Relaxed surfaces of Sb2Cd7Mg16Te23 (P1)

Miller indices refer to the conventional cell with roughly a = 9.2 Å, b = 13.7 Å, c = 12.9 Å, alpha = 90.0°, beta = 90.0°, gamma = 90.0°. A slab's termination, or an adsorbate's site, needn't be the most stable one. Unless it was free, the lattice is the bulk crystal's, which may come from another functional.

A (010) slab (7 Cd, 16 Mg, 2 Sb and 23 Te atoms), relaxed in r2SCAN with the first 16 atoms held:
48
Lattice="9.2297 0 0 0.008 13.0335 0 0 0 25.9294" pbc="T T F"
Sb 2.397 8.146 11.739
Te 2.286 1.632 11.842
Te 6.945 1.619 11.82
Cd 0.141 6.626 11.834
Te 6.921 8.137 11.848
Mg 0.003 0.021 11.894
Mg 4.607 6.546 11.863
Cd 4.623 13.012 11.87
Cd 2.305 9.697 13.974
Mg 2.296 3.27 14.133
Te 0.016 4.879 14.147
Te 4.594 4.864 14.136
Mg 6.918 9.8 14.093
Te 9.207 11.421 14.143
Cd 6.931 3.263 14.16
Te 4.631 11.413 14.195
Te 2.306 8.303 6.973
Te 6.96 8.302 7.12
Te 2.178 1.616 7.224
Te 7.049 1.628 7.187
Sb 9.233 12.815 7.155
Mg 4.627 0.355 7.827
Mg 0.046 7.015 7.834
Cd 4.601 7.005 7.851
Mg 2.374 9.629 9.436
Te 4.621 4.754 9.522
Te 9.213 4.849 9.501
Mg 6.916 9.67 9.525
Te 4.643 11.326 9.545
Mg 6.978 3.234 9.565
Mg 2.24 3.255 9.59
Te 0.043 11.387 9.596
Te 6.916 8.087 16.311
Te 2.298 1.578 16.356
Te 6.917 1.567 16.443
Te 2.299 8.094 16.382
Mg 4.599 6.492 16.481
Mg 9.231 6.492 16.493
Mg 4.612 13.011 16.532
Mg 9.233 12.999 16.507
Cd 2.294 3.756 18.12
Mg 2.306 10.197 18.131
Cd 6.92 10.239 18.099
Mg 6.917 3.715 18.16
Te 4.631 5.043 18.85
Te 9.196 5.047 18.865
Te 0.023 11.525 18.85
Te 4.588 11.518 18.867

A (010) slab (7 Cd, 16 Mg, 2 Sb and 23 Te atoms), relaxed in r2SCAN with the first 16 atoms held:
48
Lattice="9.2297 0 0 0.008 13.0335 0 0 0 25.9624" pbc="T T F"
Cd 2.305 9.697 11.666
Mg 2.296 3.27 11.825
Te 0.016 4.879 11.839
Te 4.594 4.864 11.828
Mg 6.918 9.8 11.785
Te 9.207 11.421 11.835
Cd 6.931 3.263 11.852
Te 4.631 11.413 11.887
Mg 4.616 0.021 14.119
Mg 9.216 0.036 14.064
Te 2.301 1.611 14.107
Mg 0.012 6.526 14.094
Mg 4.584 6.54 14.065
Te 2.296 8.138 14.116
Te 6.914 8.112 14.05
Te 6.917 1.614 14.192
Te 9.203 4.898 7.042
Te 4.614 11.554 7.024
Te 4.634 4.916 7.121
Te 9.196 11.571 7.111
Mg 2.29 10.231 7.736
Mg 6.926 3.641 7.797
Mg 2.297 3.701 7.796
Mg 6.9 10.25 7.78
Cd 0.122 6.561 9.337
Mg 4.618 6.484 9.416
Sb 2.393 8.108 9.441
Cd 4.601 12.949 9.435
Mg 0.008 12.999 9.453
Te 2.28 1.604 9.609
Te 6.93 1.563 9.606
Te 6.917 8.128 9.564
Te 0.015 11.393 16.349
Mg 6.976 3.245 16.409
Cd 2.248 3.254 16.368
Te 4.639 4.833 16.428
Cd 6.887 9.613 16.435
Mg 2.335 9.654 16.444
Te 4.589 11.335 16.369
Te 9.195 4.932 16.457
Mg 4.599 0.336 18.133
Mg 0.004 7.04 18.199
Cd 4.602 7.015 18.158
Te 2.189 1.613 18.784
Te 7.009 1.611 18.77
Sb 9.23 12.815 18.802
Te 6.931 8.327 18.944
Te 2.29 8.358 18.907

A (100) slab (14 Cd, 32 Mg, 4 Sb and 46 Te atoms), relaxed in r2SCAN with the first 48 atoms held:
96
Lattice="13.0335 0 0 0.0409 13.8148 0 0 0 30.597" pbc="T T F"
Te 4.867 1.161 11.82
Mg 6.543 3.398 11.809
Mg 0.023 3.452 11.845
Te 11.43 5.749 11.806
Cd 6.547 8.103 11.822
Mg 12.991 8.052 11.844
Te 4.906 10.416 11.843
Mg 6.589 12.702 11.832
Cd 13.056 12.709 11.843
Te 11.416 1.219 11.853
Te 4.96 5.726 11.861
Te 11.449 10.337 11.865
Te 1.789 8.066 13.977
Mg 9.804 1.117 14.141
Te 8.116 3.382 14.138
Te 1.619 3.524 14.145
Mg 3.348 5.702 14.138
Cd 9.691 5.724 14.063
Mg 3.347 10.439 14.14
Mg 9.763 10.409 14.098
Te 8.182 12.686 14.145
Cd 3.267 1.184 14.157
Te 8.164 8.104 14.177
Te 1.664 12.659 14.172
Te 11.427 1.167 16.429
Mg 0.041 3.396 16.445
Te 4.952 5.763 16.42
Sb 0.065 8.028 16.44
Te 4.898 10.349 16.434
Te 4.884 1.171 16.471
Mg 6.532 3.425 16.467
Te 11.309 5.622 16.466
Mg 6.53 8.089 16.472
Te 11.39 10.434 16.466
Mg 0.067 12.732 16.461
Cd 6.672 12.672 16.595
Te 8.145 3.447 18.75
Te 8.193 8.032 18.73
Te 1.68 12.68 18.743
Cd 9.704 0.997 18.757
Mg 3.277 1.156 18.753
Te 1.618 3.438 18.759
Cd 3.356 5.673 18.759
Mg 9.716 5.715 18.818
Mg 9.763 10.363 18.84
Mg 3.37 10.456 18.751
Sb 8.194 12.576 18.85
Te 1.766 8.098 18.905
Te 11.356 1.202 7.021
Te 4.775 5.758 7.019
Te 4.706 1.169 7.057
Te 4.68 10.37 7.054
Te 11.477 5.903 7.237
Sb 0.285 8.061 7.162
Te 11.474 10.195 7.261
Mg 5.999 8.099 7.748
Mg 6.05 3.429 7.763
Mg 12.709 3.422 7.789
Cd 6.179 12.675 7.831
Mg 12.633 12.721 7.821
Cd 9.745 1.031 9.42
Mg 3.337 1.143 9.449
Te 8.195 3.5 9.504
Cd 3.421 5.714 9.46
Mg 9.778 5.8 9.546
Te 8.156 8.043 9.478
Mg 3.388 10.432 9.469
Te 1.698 3.443 9.609
Te 1.69 8.077 9.64
Mg 9.786 10.323 9.585
Sb 8.25 12.582 9.586
Te 1.712 12.677 9.553
Te 4.918 1.149 21.009
Te 11.487 1.204 21.028
Te 11.482 5.763 20.978
Te 11.498 10.329 21.043
Mg 6.576 3.416 21.108
Te 4.981 5.74 21.067
Cd 6.611 8.101 21.139
Te 4.927 10.406 21.055
Mg 6.639 12.68 21.149
Mg 0.066 3.467 21.157
Mg 0.041 8.05 21.239
Cd 0.1 12.683 21.177
Mg 9.359 1.119 22.762
Cd 2.785 1.163 22.801
Mg 2.864 5.757 22.822
Cd 9.315 5.752 22.771
Mg 2.838 10.36 22.831
Mg 9.363 10.419 22.789
Te 8.031 3.413 23.47
Te 1.502 3.505 23.526
Te 1.57 8.048 23.532
Te 8.077 8.108 23.538
Te 1.547 12.648 23.591
Te 8.075 12.686 23.553
